Relaxed structures from a DFT study of these cases:
- tetrakis(ethylmethylamido)hafnium adsorbed on amorphous WO3 with 4.1 OH per nm² (a model of tungsten's native oxide)
- the reaction O-H* + Hf(NEtMe)4 → O-Hf(NEtMe)3* + HNEtMe (Hf(NEtMe)4 = tetrakis(ethylmethylamido)hafnium) on amorphous WO3 with 4.1 OH per nm² (a model of tungsten's native oxide)
- the reaction Hf(NEtMe)4 → Hf(NEtMe)3* + NEtMe* (Hf(NEtMe)4 = tetrakis(ethylmethylamido)hafnium) on amorphous WO3 with 4.1 OH per nm² (a model of tungsten's native oxide)

They can include metastable forms and reference structures, such as a clean host or a free molecule. Learned potentials proposed many of the starting structures, and made any amorphous part.

A slab (C12H38HfN4O75W24), relaxed in r2SCAN+rVV10 with the first 41 atoms held:
154
Lattice="13 0 0 -6.5 11.2583 0 0 0 35" pbc="T T F"
O 9.265 6.312 6
O 4.03 7.802 6.834
O 5.082 1.396 6.901
O 6.802 7.093 6.996
W 8.525 6.497 7.505
O 9.619 2.319 7.848
W 5.19 7.299 7.954
O -4.59 11.031 8.09
O 8.461 4.839 8.161
O -3.351 7.589 8.39
W 5.209 1.922 8.495
O -0.436 8.037 8.542
O 4.078 3.421 8.591
O 6.772 2.964 8.651
O 0 2.267 8.779
O 4.562 5.848 8.786
O 1.914 5.646 9.039
W 8.707 3.062 9.056
O 5.324 8.605 9.173
O 6.236 0.538 9.312
O -2.498 9.728 9.434
O 3.776 1.086 9.534
O 7.17 6.813 9.628
W -1.751 8.041 9.59
W 3.144 4.679 9.686
W -3.952 10.958 9.659
O -5.116 9.355 10.006
O -2.032 6.262 10.066
O 8.383 1.628 10.191
O 9.856 3.882 10.182
O 2.038 3.284 10.321
W 0.402 2.379 10.408
O 1.269 0.734 10.642
O -0.513 4.042 10.75
W 6.707 8.163 10.662
W 7.045 0.512 11.014
O 11.819 1.503 11.228
O 2.555 7.682 11.188
O 1.342 10.29 11.179
O 3.686 5.254 11.292
O -0.996 8.367 11.286
O 5.685 9.827 11.317
W -1.933 4.947 11.456
O 5.281 7.289 11.645
O 5.389 0.212 11.764
O -3.476 10.379 11.753
O 9.294 5.76 12.064
O 7.772 7.869 12.169
W 5.13 11.234 12.219
O -0.965 6.106 12.429
W 3.585 7.038 12.363
O 7.296 1.68 12.521
O 3.481 10.96 12.727
O 3.18 1.61 12.762
O 0.664 2.883 12.83
O 10.652 3.745 12.799
W 3.857 0.068 13.005
W -0.661 8.148 13.159
W 8.778 6.874 13.39
O -2.641 7.701 13.418
O 1.063 8.667 13.371
O 2.407 6.005 13.49
O 3.616 8.446 13.578
O -1.281 9.702 13.634
O 6.133 11.223 13.664
O 4.698 5.843 14.12
O 7.31 5.889 14.076
O 5.34 0.931 14.232
W 6.825 1.903 14.315
O 7.984 0.007 14.445
O 8.649 2.937 14.37
O 6.101 3.488 14.392
W 2.437 9.768 14.448
W 0.761 3.281 14.514
O -3.626 10.715 14.534
O 10.959 1.775 14.697
O 2.645 3.517 14.717
W 10.183 3.748 14.708
O 9.741 5.497 14.681
O -4.752 8.306 14.707
O -0.862 4.092 14.789
O -0.53 7.162 14.823
H -1.316 6.615 14.987
W 3.141 5.314 15.129
O 4.03 10.453 15.34
O 0.475 1.783 15.425
W 6.146 5.484 15.48
H 0.543 5.795 15.495
W 11.819 0.502 15.623
O 1.165 5.041 15.592
O 1.851 9.022 15.885
W -4.563 9.702 15.863
H -1.413 10.641 15.883
H 3.413 1.266 16.055
O 6.848 10.514 16.116
O 7.141 1.789 16.225
O 4.487 4.68 16.218
O 2.931 6.766 16.22
H 2.337 7.564 16.221
O 6.13 6.967 16.299
H 7.723 1.098 16.56
H 7.327 3.54 16.639
O 10.217 3.514 16.566
O 7.223 4.518 16.639
H -1.881 9.07 16.558
C -1.814 10.143 16.767
C 3.435 0.926 17.096
H 10.649 2.789 17.053
N -3.139 10.704 17.139
O 11.479 1.025 17.225
O -4.381 8.589 17.237
H -0.812 7.133 17.366
H 4.417 1.217 17.486
H -1.248 5.413 17.465
H 1.351 1.271 17.616
H -1.093 10.266 17.583
H 2.39 2.684 17.743
C 2.348 1.604 17.908
C -1.08 6.322 18.049
H -3.201 6.664 18.163
H 6.044 9.164 18.575
H -0.225 6.142 18.702
C -2.34 6.672 18.839
H -5.971 10.601 18.824
H 2.48 1.412 18.973
Hf -3.608 9.435 19.103
C 6.569 9.743 19.353
N -2.28 7.967 19.517
H -1.053 11.022 19.477
H -2.524 5.88 19.583
H 4.851 10.959 19.827
H 4.772 1.341 19.925
H 6.543 7.138 19.881
N 7.632 8.943 19.942
H -0.223 8.01 20.077
C 4.84 0.282 20.225
C 5.553 10.302 20.343
N -2.965 10.927 20.358
C -1.228 8.015 20.519
C 7.178 7.721 20.565
H 8.036 7.106 20.839
H 4.983 9.497 20.808
H -1.327 8.916 21.124
H 6.044 10.871 21.135
H 5.413 0.25 21.162
H -1.292 7.148 21.192
H 1.714 0.076 21.286
C 2.777 0.26 21.455
H 2.915 1.354 21.454
H 6.598 7.908 21.478
C -3.342 10.955 22.821
H -3.558 9.885 22.853
H -2.281 11.096 23.034
H 2.591 0.187 23.617

A slab (C12H38HfN4O75W24), relaxed in r2SCAN+rVV10 with the first 41 atoms held:
154
Lattice="13 0 0 -6.5 11.2583 0 0 0 35" pbc="T T F"
O 9.265 6.312 6
O 4.03 7.802 6.834
O 5.082 1.396 6.901
O 6.802 7.093 6.996
W 8.525 6.497 7.505
O 9.619 2.319 7.848
W 5.19 7.299 7.954
O -4.59 11.031 8.09
O 8.461 4.839 8.161
O -3.351 7.589 8.39
W 5.209 1.922 8.495
O -0.436 8.037 8.542
O 4.078 3.421 8.591
O 6.772 2.964 8.651
O 0 2.267 8.779
O 4.562 5.848 8.786
O 1.914 5.646 9.039
W 8.707 3.062 9.056
O 5.324 8.605 9.173
O 6.236 0.538 9.312
O -2.498 9.728 9.434
O 3.776 1.086 9.534
O 7.17 6.813 9.628
W -1.751 8.041 9.59
W 3.144 4.679 9.686
W -3.952 10.958 9.659
O -5.116 9.355 10.006
O -2.032 6.262 10.066
O 8.383 1.628 10.191
O 9.856 3.882 10.182
O 2.038 3.284 10.321
W 0.402 2.379 10.408
O 1.269 0.734 10.642
O -0.513 4.042 10.75
W 6.707 8.163 10.662
W 7.045 0.512 11.014
O 11.819 1.503 11.228
O 2.555 7.682 11.188
O 1.342 10.29 11.179
O 3.686 5.254 11.292
O -0.996 8.367 11.286
O 5.691 9.835 11.321
W -1.926 4.934 11.442
O 5.276 7.297 11.649
O 5.372 0.178 11.75
O -3.506 10.385 11.797
O 9.239 5.719 12.031
O 7.747 7.88 12.205
W 5.133 11.239 12.225
O -1.003 6.113 12.436
W 3.581 7.021 12.354
O 7.234 1.672 12.516
O 3.245 1.67 12.678
O 3.481 10.956 12.722
O 10.645 3.738 12.787
O 0.639 2.851 12.873
W 3.896 0.124 12.955
W -0.712 8.148 13.168
W 8.741 6.796 13.356
O -2.717 7.68 13.429
O 1.002 8.675 13.362
O 2.381 6.006 13.492
O 3.579 8.434 13.577
O -1.379 9.679 13.671
O 6.14 11.219 13.673
O 4.668 5.834 14.118
O 7.258 5.854 14.055
O 5.32 0.897 14.263
W 6.808 1.878 14.333
O 8.622 2.898 14.325
O 7.959 0.005 14.426
O 6.071 3.456 14.418
W 2.423 9.767 14.429
W 0.725 3.264 14.554
O -3.697 10.874 14.556
O 10.947 1.762 14.665
O 2.609 3.513 14.732
W 10.154 3.711 14.688
O 9.694 5.457 14.658
O -0.899 4.077 14.809
O -0.565 7.133 14.811
O 8.192 8.204 14.855
H -1.361 6.603 14.982
W 3.101 5.315 15.122
O 3.992 10.456 15.331
H 0.498 5.8 15.447
O 0.442 1.776 15.496
W 6.108 5.463 15.483
W 11.776 0.501 15.646
O 1.121 5.049 15.575
W -4.645 9.784 15.638
O 1.841 9.012 15.862
O 6.739 10.469 16.11
O 7.152 1.784 16.231
O 4.456 4.686 16.217
O 2.893 6.754 16.233
H 2.317 7.567 16.208
H 3.926 2.004 16.331
O 6.122 6.949 16.302
O 10.145 3.48 16.544
H 7.666 1.054 16.591
H 7.324 3.525 16.64
O 7.205 4.501 16.626
H -0.489 8.433 16.831
H 10.555 2.747 17.042
H -2.001 6.425 17.014
H 2.52 1.199 17.051
O -3.747 9.541 17.094
O 11.369 1.04 17.224
H -1.77 11.18 17.237
C 3.486 1.665 17.27
H 3.296 2.547 17.883
C -0.519 8.5 17.927
C 4.415 0.674 17.968
C -1.929 6.521 18.113
H 0.126 5.795 18.199
H -0.463 9.563 18.197
H 5.329 1.212 18.273
H -1.1 4.539 18.349
H 0.403 8.042 18.312
H 7.597 6.124 18.528
H -2.904 6.202 18.498
N -1.717 7.904 18.482
C -0.853 5.566 18.624
H 6.232 8.944 18.586
H -5.872 10.4 19.017
N 3.831 0.006 19.114
H 6.057 6.696 19.165
Hf -3.031 9.228 19.301
C 7.048 6.336 19.447
C 6.861 9.397 19.365
N -4.948 8.622 19.637
H -0.775 5.627 19.712
H 2.715 1.641 19.894
H 6.922 5.399 19.994
C 3.489 0.919 20.184
C 7.797 7.354 20.298
H 6.239 9.511 20.266
H 4.367 1.498 20.515
H 8.762 6.929 20.605
H -0.504 8.339 20.822
H -0.279 10.806 21.034
H 3.118 0.37 21.052
H 7.237 7.532 21.233
N -2.399 9.052 21.285
C -1.004 8.861 21.643
C -0.264 10.172 21.923
H -4.272 9.44 22.133
H 0.775 9.976 22.194
C -3.235 9.287 22.438
H -0.934 8.208 22.527
H -0.725 10.727 22.741
H -2.92 10.169 23.017
H -3.208 8.432 23.13

A slab (C12H38HfN4O75W24), relaxed in r2SCAN+rVV10 with the first 41 atoms held:
154
Lattice="13 0 0 -6.5 11.2583 0 0 0 35" pbc="T T F"
O 9.265 6.312 6
O 4.03 7.802 6.834
O 5.082 1.396 6.901
O 6.802 7.093 6.996
W 8.525 6.497 7.505
O 9.619 2.319 7.848
W 5.19 7.299 7.954
O -4.59 11.031 8.09
O 8.461 4.839 8.161
O -3.351 7.589 8.39
W 5.209 1.922 8.495
O -0.436 8.037 8.542
O 4.078 3.421 8.591
O 6.772 2.964 8.651
O 0 2.267 8.779
O 4.562 5.848 8.786
O 1.914 5.646 9.039
W 8.707 3.062 9.056
O 5.324 8.605 9.173
O 6.236 0.538 9.312
O -2.498 9.728 9.434
O 3.776 1.086 9.534
O 7.17 6.813 9.628
W -1.751 8.041 9.59
W 3.144 4.679 9.686
W -3.952 10.958 9.659
O -5.116 9.355 10.006
O -2.032 6.262 10.066
O 8.383 1.628 10.191
O 9.856 3.882 10.182
O 2.038 3.284 10.321
W 0.402 2.379 10.408
O 1.269 0.734 10.642
O -0.513 4.042 10.75
W 6.707 8.163 10.662
W 7.045 0.512 11.014
O 11.819 1.503 11.228
O 2.555 7.682 11.188
O 1.342 10.29 11.179
O 3.686 5.254 11.292
O -0.996 8.367 11.286
O 5.689 9.827 11.324
W -1.935 4.944 11.453
O 5.283 7.286 11.642
O 5.392 0.2 11.773
O -3.47 10.369 11.761
O 9.29 5.767 12.06
O 7.771 7.878 12.174
W 5.131 11.236 12.22
O -0.968 6.106 12.42
W 3.586 7.037 12.361
O 7.295 1.682 12.518
O 3.48 10.962 12.724
O 3.174 1.589 12.783
O 0.66 2.878 12.84
O 10.644 3.75 12.798
W 3.863 0.052 13.018
W -0.655 8.142 13.155
W 8.78 6.877 13.388
O -2.638 7.702 13.421
O 1.067 8.665 13.36
O 2.41 6.005 13.487
O 3.622 8.449 13.573
O -1.271 9.687 13.672
O 6.131 11.243 13.667
O 4.699 5.841 14.115
O 7.31 5.892 14.072
O 5.341 0.934 14.231
W 6.825 1.908 14.312
O 7.978 0.004 14.44
O 8.644 2.947 14.369
O 6.1 3.491 14.386
W 2.441 9.772 14.436
W 0.753 3.292 14.521
O -3.613 10.696 14.557
O 10.951 1.791 14.683
O 2.639 3.513 14.726
W 10.178 3.758 14.71
O 9.738 5.508 14.677
O -4.756 8.305 14.72
O -0.868 4.11 14.781
O -0.5 7.105 14.787
H -1.277 6.535 14.915
W 3.145 5.311 15.125
O 4.024 10.467 15.331
H 0.555 5.823 15.429
O 0.453 1.809 15.458
W 6.148 5.485 15.476
W 11.8 0.524 15.626
O 1.163 5.059 15.571
O 1.866 9.015 15.874
W -4.597 9.71 15.866
H 3.202 1.359 16.088
O 6.816 10.524 16.109
H -1.527 10.952 16.05
O 7.142 1.793 16.221
O 4.492 4.675 16.212
O 2.945 6.761 16.222
H 2.361 7.567 16.211
O 6.125 6.969 16.294
H -1.977 8.472 16.288
H 7.709 1.093 16.561
H 7.33 3.543 16.636
O 10.216 3.533 16.565
O 7.227 4.52 16.635
H -0.4 8.958 16.877
C -1.846 10.526 17.005
C 2.997 0.986 17.097
H 10.636 2.806 17.06
C -1.471 9.06 17.057
O 11.423 1.051 17.217
N -3.295 10.789 17.191
O -4.456 8.598 17.257
H 1.973 1.24 17.374
H 3.685 1.496 17.777
H -1.317 11.069 17.796
H -3.228 6.737 17.993
H -1.681 8.594 18.027
H 6.319 8.968 18.605
H 5.431 10.468 18.874
H 8.999 5.647 19.137
C -3.3 6.49 19.052
Hf -3.933 9.546 19.109
C 6.121 9.756 19.339
H -2.315 6.126 19.387
H 0.763 1.907 19.581
H 12.124 1.295 19.795
N -3.747 7.627 19.838
N -5.639 10.393 19.769
H 3.287 1.039 19.892
H 5.058 0.992 19.862
H -0.321 10.086 20.142
H 5.605 9.289 20.191
N -2.402 10.38 20.19
C 4.163 0.561 20.342
C 0.079 1.445 20.298
H -1.297 8.645 20.435
C -1.209 9.708 20.68
C 0.655 0.128 20.81
H -0.076 2.144 21.123
C -3.897 7.229 21.229
H 1.61 0.319 21.309
H 8.557 6.273 21.27
H 4.178 0.874 21.394
H 6.486 10.969 21.579
H -2.903 7.019 21.665
H 7.356 8.395 21.751
C -4.621 8.241 22.099
H -4.115 9.209 22.097
C -0.969 9.847 22.181
H -0.092 9.267 22.474
H -0.789 10.883 22.473
H -1.828 9.477 22.743
H 8.34 7.885 23.131

A slab (C12H38HfN4O75W24), relaxed in r2SCAN+rVV10 with the first 41 atoms held:
154
Lattice="13 0 0 -6.5 11.2583 0 0 0 35" pbc="T T F"
O 9.265 6.312 6
O 4.03 7.802 6.834
O 5.082 1.396 6.901
O 6.802 7.093 6.996
W 8.525 6.497 7.505
O 9.619 2.319 7.848
W 5.19 7.299 7.954
O -4.59 11.031 8.09
O 8.461 4.839 8.161
O -3.351 7.589 8.39
W 5.209 1.922 8.495
O -0.436 8.037 8.542
O 4.078 3.421 8.591
O 6.772 2.964 8.651
O 0 2.267 8.779
O 4.562 5.848 8.786
O 1.914 5.646 9.039
W 8.707 3.062 9.056
O 5.324 8.605 9.173
O 6.236 0.538 9.312
O -2.498 9.728 9.434
O 3.776 1.086 9.534
O 7.17 6.813 9.628
W -1.751 8.041 9.59
W 3.144 4.679 9.686
W -3.952 10.958 9.659
O -5.116 9.355 10.006
O -2.032 6.262 10.066
O 8.383 1.628 10.191
O 9.856 3.882 10.182
O 2.038 3.284 10.321
W 0.402 2.379 10.408
O 1.269 0.734 10.642
O -0.513 4.042 10.75
W 6.707 8.163 10.662
W 7.045 0.512 11.014
O 11.819 1.503 11.228
O 2.555 7.682 11.188
O 1.342 10.29 11.179
O 3.686 5.254 11.292
O -0.996 8.367 11.286
O 5.692 9.835 11.317
W -1.921 4.936 11.437
O 5.275 7.299 11.653
O 5.371 0.18 11.754
O -3.509 10.392 11.806
O 9.233 5.713 12.028
O 7.747 7.876 12.202
W 5.128 11.236 12.221
O -1.006 6.118 12.442
W 3.58 7.02 12.354
O 7.224 1.689 12.503
O 3.246 1.675 12.691
O 3.476 10.949 12.714
O 10.66 3.741 12.781
O 0.65 2.865 12.895
W 3.897 0.128 12.963
W -0.724 8.141 13.175
W 8.736 6.786 13.353
O -2.727 7.678 13.439
O 0.993 8.662 13.36
O 2.389 5.989 13.492
O 3.567 8.428 13.583
O -1.385 9.679 13.665
O 6.136 11.214 13.67
O 4.672 5.841 14.134
O 7.254 5.86 14.066
O 5.326 0.907 14.269
W 6.81 1.898 14.32
O 8.622 2.911 14.275
O 7.947 0.002 14.408
O 6.069 3.472 14.422
W 2.397 9.758 14.429
O 10.938 1.753 14.634
W 0.726 3.261 14.578
O -3.689 10.883 14.581
W 10.152 3.706 14.674
O 9.689 5.452 14.651
O 2.611 3.503 14.788
O -0.905 4.063 14.832
O -0.577 7.158 14.84
O 8.169 8.211 14.831
W 3.101 5.317 15.129
H -1.385 6.668 15.061
O 3.968 10.453 15.327
H 0.49 5.815 15.419
O 0.431 1.765 15.506
W 6.109 5.471 15.504
W 11.751 0.498 15.632
O 1.113 5.065 15.565
W -4.681 9.786 15.62
O 1.805 9.015 15.863
O 6.7 10.459 16.083
O 7.216 1.824 16.202
O 4.461 4.696 16.234
O 2.894 6.761 16.233
H 2.301 7.56 16.214
O 6.136 6.955 16.328
O 10.108 3.441 16.522
H 7.745 1.1 16.553
H 4.161 1.683 16.597
H 7.352 3.535 16.629
O 7.217 4.51 16.639
H -0.957 10.96 16.585
H -2.635 7.295 16.905
H 10.544 2.732 17.033
O -3.847 9.51 17.108
O 11.34 1.042 17.208
H 9.679 5.718 17.352
C 4.133 1.67 17.7
C -2.678 6.532 17.686
C -1.01 10.933 17.683
H 2.736 3.31 17.795
H -1.673 6.127 17.831
H 1.973 1.712 17.861
H 4.988 2.29 18.019
H -0.975 9.877 17.973
H 6.4 0.149 18.084
N 4.287 0.316 18.181
C 2.84 2.297 18.184
H 7.031 8.726 18.431
H 5.789 9.964 18.62
H 8.714 7.404 18.801
C -3.235 7.145 18.97
H -0.514 7.707 19.104
C 6.636 9.474 19.12
H 2.819 2.361 19.275
Hf -3.306 10.223 19.265
H -0.059 0.89 19.42
N -2.529 8.321 19.433
N -5.346 10.436 19.499
H -3.238 6.379 19.764
C -1.191 8.045 19.903
H 6.232 8.93 19.986
C 0.589 0.359 20.137
H 1.408 1.039 20.389
H 4.807 1.341 20.424
H -0.755 8.941 20.352
H -1.196 7.258 20.674
H 5.395 10.742 21.194
N -2.737 10.93 21.153
C 12.785 0.079 21.406
C 4.488 0.907 21.37
H -4.671 9.021 21.738
H -0.545 1.02 21.85
H 3.872 1.648 21.906
H 5.381 0.741 21.991
H -3.11 8.248 22.002
H -6.113 10.803 22.142
C -3.79 9.009 22.383
C -3.121 10.37 22.438
H -3.79 11.085 22.952
H -2.228 10.304 23.082
H -4.11 8.718 23.386

A slab (C12H38HfN4O75W24), relaxed in r2SCAN+rVV10 with the first 41 atoms held:
154
Lattice="13 0 0 -6.5 11.2583 0 0 0 35" pbc="T T F"
O 9.265 6.312 6
O 4.03 7.802 6.834
O 5.082 1.396 6.901
O 6.802 7.093 6.996
W 8.525 6.497 7.505
O 9.619 2.319 7.848
W 5.19 7.299 7.954
O -4.59 11.031 8.09
O 8.461 4.839 8.161
O -3.351 7.589 8.39
W 5.209 1.922 8.495
O -0.436 8.037 8.542
O 4.078 3.421 8.591
O 6.772 2.964 8.651
O 0 2.267 8.779
O 4.562 5.848 8.786
O 1.914 5.646 9.039
W 8.707 3.062 9.056
O 5.324 8.605 9.173
O 6.236 0.538 9.312
O -2.498 9.728 9.434
O 3.776 1.086 9.534
O 7.17 6.813 9.628
W -1.751 8.041 9.59
W 3.144 4.679 9.686
W -3.952 10.958 9.659
O -5.116 9.355 10.006
O -2.032 6.262 10.066
O 8.383 1.628 10.191
O 9.856 3.882 10.182
O 2.038 3.284 10.321
W 0.402 2.379 10.408
O 1.269 0.734 10.642
O -0.513 4.042 10.75
W 6.707 8.163 10.662
W 7.045 0.512 11.014
O 11.819 1.503 11.228
O 2.555 7.682 11.188
O 1.342 10.29 11.179
O 3.686 5.254 11.292
O -0.996 8.367 11.286
O 5.649 9.815 11.274
W -1.923 4.944 11.446
O 5.273 7.285 11.629
O 5.392 0.169 11.765
O -3.484 10.375 11.771
O 9.247 5.723 12.041
O 7.743 7.869 12.221
W 5.092 11.227 12.17
O -1 6.116 12.433
W 3.58 7.043 12.37
O 7.274 1.657 12.531
O 3.256 1.66 12.604
O 3.433 10.998 12.713
O 0.586 2.712 12.758
O 10.653 3.717 12.755
W 3.872 0.119 12.959
W -0.677 8.193 13.18
O 1.035 8.81 13.3
W 8.775 6.8 13.38
O -2.709 7.705 13.402
O 2.327 6.115 13.542
O 3.637 8.49 13.522
O 6.142 11.237 13.56
O -1.367 9.699 13.714
O 4.636 5.846 14.102
O 7.267 5.888 14.098
O 5.299 0.939 14.252
W 6.809 1.878 14.334
O 2.578 3.606 14.317
O 8.696 2.835 14.403
W 0.743 3.207 14.426
O 6.129 3.484 14.366
W 2.452 9.833 14.365
O 7.951 0.046 14.498
O -3.769 10.909 14.498
O 11.144 1.845 14.632
O 9.72 5.395 14.614
W 10.236 3.649 14.667
O -0.736 4.251 14.673
H -0.74 6.235 14.734
O -0.478 7.175 14.747
O 8.239 8.177 14.974
W 3.045 5.287 15.102
O 4.039 10.527 15.26
O 0.589 1.75 15.424
W 6.067 5.461 15.45
W 11.933 0.446 15.592
O 1.965 8.985 15.78
W -4.362 9.718 15.755
O 6.843 10.487 15.886
O 1.357 4.566 16.01
O 4.401 4.604 16.135
H 2.298 7.59 16.118
O 2.743 6.69 16.226
O 7.087 1.839 16.252
O 6.013 6.922 16.315
O -2.75 9.317 16.408
O 10.369 3.512 16.533
H 0.754 5.17 16.465
H 2.927 0.975 16.567
H 7.653 1.161 16.637
H 7.207 3.512 16.642
O 7.11 4.494 16.644
H 10.759 2.742 16.991
H -0.322 8.964 16.996
H 9.476 5.793 17.143
H 0.266 10.611 17.125
O 11.541 1.001 17.176
H -1.086 5.59 17.197
C 2.991 0.902 17.658
H 6.856 8.414 17.679
C 0.062 9.699 17.71
H 3.979 0.507 17.913
N -4.644 9.911 17.883
H 0.894 0.532 17.986
H 2.931 1.926 18.031
C -1.044 6.155 18.144
C -3.482 6.289 18.12
H -0.144 6.776 18.146
H 8.708 7.046 18.09
H 1.016 9.313 18.081
C 1.855 0.092 18.268
N -2.212 6.98 18.289
C 7.114 9.246 18.335
H 6.27 9.94 18.335
Hf -2.623 8.939 18.539
N -0.891 9.943 18.774
H -0.938 5.414 18.949
H 8.197 4.86 19.057
H 6.236 0.634 19.223
C 9.182 5.298 19.228
H 9.909 4.485 19.25
H 7.251 8.845 19.341
H 1.921 0.146 19.358
C -0.452 10.933 19.738
H 1.679 10.466 19.877
H 9.187 5.796 20.2
H -1.272 11.105 20.438
N -3.256 9.088 20.509
C 0.8 10.54 20.52
H -1.59 7.798 20.74
H -5.098 10.05 20.743
H 0.656 9.576 21.011
H 7.515 0.031 21.284
H 3.098 0.509 21.333
C -2.322 8.337 21.347
C -4.234 9.761 21.343
H -2.849 7.591 21.96
H -1.753 8.986 22.026
H -4.618 9.056 22.099
C -3.71 11.008 22.056
H 2.014 0.182 22.693
H -2.851 10.782 22.689

A slab (C9H29HfN3O75W24), relaxed in r2SCAN+rVV10 with the first 41 atoms held:
141
Lattice="13 0 0 -6.5 11.2583 0 0 0 35" pbc="T T F"
O 9.265 6.312 6
O 4.03 7.802 6.834
O 5.083 1.396 6.901
O 6.802 7.093 6.996
W 8.525 6.497 7.505
O 9.619 2.319 7.848
W 5.19 7.299 7.954
O -4.59 11.031 8.09
O 8.461 4.839 8.161
O -3.351 7.589 8.39
W 5.209 1.922 8.495
O -0.436 8.037 8.541
O 4.078 3.421 8.591
O 6.772 2.964 8.651
O 0 2.267 8.779
O 4.562 5.848 8.786
O 1.914 5.646 9.039
W 8.707 3.062 9.056
O 5.324 8.605 9.173
O 6.236 0.538 9.312
O -2.498 9.727 9.434
O 3.776 1.086 9.534
O 7.17 6.813 9.628
W -1.751 8.041 9.59
W 3.143 4.679 9.686
W -3.952 10.958 9.659
O -5.116 9.355 10.006
O -2.032 6.262 10.066
O 8.383 1.628 10.191
O 9.856 3.882 10.182
O 2.038 3.284 10.321
W 0.402 2.379 10.408
O 1.269 0.734 10.642
W 6.707 8.163 10.662
O -0.513 4.042 10.75
W 7.045 0.512 11.014
O 11.819 1.503 11.228
O 2.555 7.682 11.188
O 1.342 10.29 11.179
O 3.686 5.254 11.291
O -0.996 8.367 11.286
O 5.689 9.834 11.344
W -1.947 4.902 11.486
O 5.257 7.294 11.633
O 5.37 0.193 11.734
O -3.501 10.421 11.785
O 9.2 5.722 12.004
O 7.709 7.866 12.206
W 5.095 11.244 12.207
W 3.579 7.033 12.36
O 7.24 1.671 12.51
O -1.02 6.117 12.46
O 3.24 1.711 12.654
O 3.444 10.98 12.68
O 10.635 3.749 12.775
O 0.6 2.842 12.913
W 3.892 0.168 12.951
W -0.774 8.132 13.161
O -2.739 7.71 13.349
W 8.745 6.759 13.37
O 0.983 8.643 13.391
O 2.358 5.993 13.466
O 3.568 8.444 13.576
O -1.384 9.691 13.637
O 12.549 0.023 13.706
O 7.204 5.877 14.048
O 4.621 5.849 14.114
O 5.325 0.921 14.218
W 6.804 1.937 14.324
O 8.581 2.913 14.359
O 6.027 3.492 14.384
W 2.307 9.712 14.41
O 1.441 11.253 14.424
O -3.694 10.913 14.534
W 0.661 3.259 14.591
O 9.659 5.528 14.639
O 10.844 1.763 14.843
O 2.545 3.498 14.806
O -0.655 7.166 14.845
W 10.085 3.734 14.907
O -0.978 4.042 14.866
O 8.248 8.18 14.864
H -1.456 6.649 15.031
W 3.047 5.313 15.107
H 0.422 5.85 15.334
O 3.967 10.416 15.296
O 0.374 1.768 15.531
O 1.045 5.098 15.498
W 6.063 5.496 15.476
W 11.729 0.422 15.602
W -4.623 9.786 15.613
O 1.795 9.029 15.899
O 6.721 10.429 16.041
O 7.065 1.787 16.229
O 4.412 4.697 16.199
O 2.844 6.743 16.238
H 2.252 7.538 16.214
O 6.063 6.982 16.298
H 7.547 1.037 16.59
O 9.968 3.628 16.612
O 7.14 4.533 16.637
H 7.265 3.56 16.656
O -3.77 9.609 17.075
O 11.438 0.786 17.324
H -0.433 3.129 17.723
H 2.012 2.499 18.073
H 0.583 4.506 18.087
H 9.215 1.811 18.338
H 6.412 9.861 18.349
C 0.193 3.577 18.505
H 5.017 8.807 18.491
C 1.335 2.664 18.927
H 2.678 0.347 19.025
H 7.14 7.641 18.989
C 5.797 9.314 19.08
H 9.187 0.301 19.3
Hf 11.916 0.909 19.33
H 7.778 1.349 19.25
C 8.868 1.352 19.269
H -0.451 3.842 19.345
N 0.876 1.378 19.437
H 1.936 3.172 19.697
C 6.674 8.266 19.752
C 1.989 0.546 19.856
N 5.184 10.293 19.983
H -4.87 10.847 20.232
H 7.463 8.729 20.347
H 9.054 3.179 20.378
H 6.089 7.616 20.403
C 9.38 2.132 20.471
N 10.83 2.079 20.574
H 3.601 9.032 20.582
H 2.564 1.031 20.657
C 4.346 9.716 21.012
H 8.922 1.744 21.394
H -1.947 4.005 21.423
H 3.819 10.508 21.547
C -1.668 2.958 21.611
H -0.58 2.899 21.672
H 4.928 9.149 21.747
H 10.928 2.685 22.596
